Relaxed surfaces of TcW4P5 (C2)

Miller indices refer to the conventional cell with roughly a = 7.1 Å, b = 5.6 Å, c = 7.2 Å, beta = 91.0°. A slab's termination, or an adsorbate's site, needn't be the most stable one. Unless it was free, the lattice is the bulk crystal's, which may come from another functional.

A (31-1) slab (20 P, 4 Tc and 16 W atoms), relaxed in RPBE with the first 20 atoms held:
40
Lattice="8.5314 0 0 4.2677 8.1512 0 0 0 21.4612" pbc="T T F"
P 8.344 3.277 6.145
P 12.612 8.122 6.096
P 4.062 1.637 6.195
P 4.155 4.9 6.198
P 8.374 6.49 6.171
W 6.536 1.614 6.307
W 2.253 3.361 6.314
W 10.814 6.474 6.303
W 6.528 8.09 6.316
Tc 6.561 4.889 6.362
W 4.783 0.003 8.248
Tc 9.062 1.619 8.247
W 9.045 4.891 8.237
W 4.797 3.264 8.259
W 4.806 6.518 8.267
P 6.617 1.631 8.601
P 2.344 3.256 8.607
P 6.626 4.893 8.602
P 10.877 6.528 8.608
P 6.604 8.143 8.606
W 7.188 0.013 10.408
W 2.936 1.625 10.377
W 7.177 3.248 10.397
W 2.916 4.883 10.4
Tc 7.183 6.515 10.388
P 9.029 1.642 10.674
P 4.754 3.257 10.706
P 8.992 4.894 10.695
P 4.768 6.51 10.7
P 9.013 8.131 10.712
Tc 9.728 3.263 12.25
W 1.221 0 12.316
W 5.486 1.628 12.334
W 5.484 4.883 12.341
W 9.764 6.506 12.329
P 2.965 1.65 12.905
P 7.268 3.259 12.943
P 2.976 4.856 12.933
P 7.246 6.525 12.925
P 11.532 8.142 12.939

A (31-1) slab (20 P, 4 Tc and 16 W atoms), relaxed in RPBE with the first 20 atoms held:
40
Lattice="8.5314 0 0 4.2677 8.1512 0 0 0 21.4612" pbc="T T F"
P 7.265 3.263 6.022
P 2.975 4.863 6.04
P 7.253 6.523 6.043
P 11.528 8.144 6.034
P 2.966 1.649 6.062
W 5.482 1.634 6.627
W 5.482 4.891 6.619
W 9.76 6.512 6.631
W 5.487 8.142 6.63
Tc 9.729 3.264 6.693
P 9.021 1.632 8.243
P 4.74 3.267 8.237
P 8.999 4.882 8.239
P 4.748 6.521 8.244
P 9.007 8.146 8.237
W 7.192 0.002 8.586
W 2.909 1.629 8.608
W 7.201 3.257 8.578
W 2.915 4.893 8.597
Tc 7.193 6.509 8.597
P 2.309 3.242 10.34
P 6.597 4.898 10.343
P 10.845 6.527 10.348
P 6.565 8.146 10.332
P 6.622 1.64 10.357
W 4.782 0.016 10.732
Tc 9.067 1.626 10.677
W 4.778 3.274 10.732
W 9.067 4.886 10.74
W 4.786 6.514 10.732
W 2.244 3.377 12.64
Tc 6.562 4.901 12.593
W 6.522 8.084 12.629
W 6.536 1.619 12.652
W 10.81 6.478 12.66
P 4.056 1.639 12.759
P 8.334 3.287 12.832
P 4.155 4.903 12.767
P 8.372 6.5 12.795
P 12.607 8.127 12.877

A (31-1) slab with N added as an adsorbate (1 N, 20 P, 4 Tc and 16 W atoms), relaxed in RPBE with the first 20 atoms held:
41
Lattice="8.5314 0 0 -4.2637 8.1512 0 0 0 21.4612" pbc="T T F"
P -1.267 3.263 6.022
P 2.975 4.863 6.04
P -1.279 6.523 6.043
P 2.997 8.144 6.034
P 2.966 1.649 6.062
W 5.482 1.634 6.627
W 5.482 4.891 6.619
W 1.229 6.512 6.631
W -3.044 8.142 6.63
Tc 1.197 3.264 6.693
P 0.489 1.632 8.243
P 4.74 3.267 8.237
P 0.468 4.882 8.239
P 4.748 6.521 8.244
P 0.476 8.146 8.237
W 7.192 0.002 8.586
W 2.909 1.629 8.608
W -1.33 3.257 8.578
W 2.915 4.893 8.597
Tc -1.339 6.509 8.597
P 2.287 3.25 10.332
P -1.982 8.146 10.317
P 6.615 1.637 10.37
P -1.932 4.895 10.351
P 2.325 6.525 10.355
Tc 0.544 1.63 10.661
W 4.758 3.29 10.738
W 0.53 4.907 10.731
W 4.791 6.495 10.73
W 0.501 8.138 10.748
Tc -1.95 4.894 12.607
W -1.947 8.033 12.642
P 4.272 1.64 12.683
W 6.664 1.606 12.676
W 2.298 3.421 12.654
W 2.302 6.508 12.676
P -0.154 3.33 12.828
P 4.184 4.963 12.785
P -0.122 6.435 12.799
P 4.137 8.078 12.884
N 2.649 1.642 13.529

A (31-1) slab with N added as an adsorbate (1 N, 20 P, 4 Tc and 16 W atoms), relaxed in RPBE with the first 20 atoms held:
41
Lattice="8.5314 0 0 -4.2637 8.1512 0 0 0 21.4612" pbc="T T F"
P -1.267 3.263 6.022
P 2.975 4.863 6.04
P -1.279 6.523 6.043
P 2.997 8.144 6.034
P 2.966 1.649 6.062
W 5.482 1.634 6.627
W 5.482 4.891 6.619
W 1.229 6.512 6.631
W -3.044 8.142 6.63
Tc 1.197 3.264 6.693
P 0.489 1.632 8.243
P 4.74 3.267 8.237
P 0.468 4.882 8.239
P 4.748 6.521 8.244
P 0.476 8.146 8.237
W 7.192 0.002 8.586
W 2.909 1.629 8.608
W -1.33 3.257 8.578
W 2.915 4.893 8.597
Tc -1.339 6.509 8.597
P 2.333 0.01 10.336
P 2.299 3.252 10.348
P -1.944 4.892 10.317
P 6.627 1.634 10.365
P 2.329 6.524 10.367
W 4.801 0.025 10.739
Tc 0.533 1.587 10.684
W 4.753 3.227 10.724
W 0.528 4.897 10.722
W 4.801 6.571 10.715
P 4.326 4.934 12.507
Tc -1.878 4.909 12.576
W -1.999 8.109 12.643
W 6.544 1.528 12.672
P -0.213 3.191 12.663
P -0.148 6.532 12.662
P 4.059 1.647 12.763
W 2.232 3.429 12.79
W 2.327 6.408 12.783
P 4.089 8.123 12.959
N 2.086 4.858 13.996
